Relaxed structures: R-3m PtTe(0001) on Fm-3m Cu(111)

3 cells of PtTe(0001) on 7 of Cu(111), with [1-100] along [2-31]; the film is strained by −2.6% and −2.6% in the plane and +3.9% along its normal. The learned potential PET-MAD placed the film on the substrate, for up to three pairs of terminations. DFT then relaxed up to 6 Å on each side of the interface, with the rest of the substrate held and the rest of the film rigid, and the same atoms of each slab alone.

The interface (42 Cu, 12 Pt and 12 Te atoms), relaxed in r2SCAN+rVV10:
66
Lattice="-1.262 6.5574 0 -5.0479 -4.3716 0 0 0 38.4" pbc="T T F"
Cu -5.047 -1.462 7.355
Cu -2.523 -1.462 7.355
Cu -3.785 0.724 7.355
Cu -1.261 0.724 7.355
Cu -5.047 2.91 7.355
Cu -2.523 2.91 7.355
Cu -1.261 5.095 7.355
Cu -5.048 -2.92 9.383
Cu -3.786 -0.734 9.383
Cu -1.262 -0.734 9.383
Cu -5.048 1.452 9.383
Cu -2.524 1.452 9.383
Cu -3.786 3.638 9.383
Cu -1.262 3.638 9.383
Cu -3.781 -2.184 11.415
Cu -5.043 0.002 11.415
Cu -2.519 0.002 11.415
Cu -6.305 2.188 11.415
Cu -3.781 2.188 11.415
Cu -1.257 2.188 11.415
Cu -2.519 4.374 11.415
Cu -5.047 -1.459 13.466
Cu -2.52 -1.457 13.48
Cu -3.782 0.729 13.462
Cu -1.259 0.734 13.466
Cu -5.045 2.916 13.461
Cu -2.517 2.914 13.464
Cu -1.26 5.1 13.461
Cu -5.027 -2.926 15.518
Cu -3.786 -0.733 15.515
Cu -1.244 -0.725 15.516
Cu -2.52 1.445 15.518
Cu -5.039 1.451 15.499
Cu -3.771 3.626 15.515
Cu -1.252 3.646 15.517
Cu -3.767 -2.189 17.549
Cu -2.511 -0.009 17.549
Cu -1.246 2.18 17.512
Cu -2.512 4.368 17.545
Cu -5.039 0.004 17.567
Cu -6.285 2.183 17.571
Cu -3.775 2.172 17.565
Te -2.484 -1.459 19.877
Te -5.007 1.454 19.917
Te -1.223 2.183 20.014
Pt -4.572 -0.728 21.288
Pt -0.808 -0.018 21.288
Pt -3.34 2.927 21.289
Pt -4.181 -2.916 22.81
Pt -2.896 0.737 22.808
Pt -1.635 4.356 22.808
Te -2.48 -1.461 24.094
Te -5.005 1.453 24.119
Te -1.22 2.182 24.145
Te -4.655 -0.711 26.97
Te -0.869 0.017 26.97
Te -3.393 2.932 26.97
Pt -4.234 -2.899 28.3
Pt -2.972 0.744 28.3
Pt -1.71 4.387 28.3
Pt -2.552 -1.443 29.825
Pt -5.076 1.472 29.825
Pt -1.29 2.2 29.825
Te -4.656 -0.714 31.151
Te -0.87 0.015 31.151
Te -3.394 2.929 31.151

The strained slab of R-3m PtTe(0001) alone (12 Pt and 12 Te atoms), relaxed in r2SCAN+rVV10:
24
Lattice="-1.262 6.5574 0 -5.0479 -4.3716 0 0 0 25.6" pbc="T T F"
Te -2.48 -1.461 7.235
Te -5.004 1.453 7.235
Te -1.218 2.182 7.235
Pt -4.585 -0.732 8.549
Pt -0.799 -0.003 8.549
Pt -3.323 2.911 8.549
Pt -4.163 -2.918 10.076
Pt -2.901 0.725 10.076
Pt -1.639 4.368 10.076
Te -2.476 -1.462 11.394
Te -5 1.452 11.394
Te -1.214 2.181 11.394
Te -4.588 -0.724 14.182
Te -0.802 0.004 14.182
Te -3.326 2.919 14.182
Pt -4.167 -2.912 15.512
Pt -2.905 0.731 15.512
Pt -1.643 4.374 15.512
Pt -2.485 -1.456 17.037
Pt -5.009 1.459 17.037
Pt -1.223 2.187 17.037
Te -4.589 -0.727 18.363
Te -0.803 0.002 18.363
Te -3.327 2.916 18.363
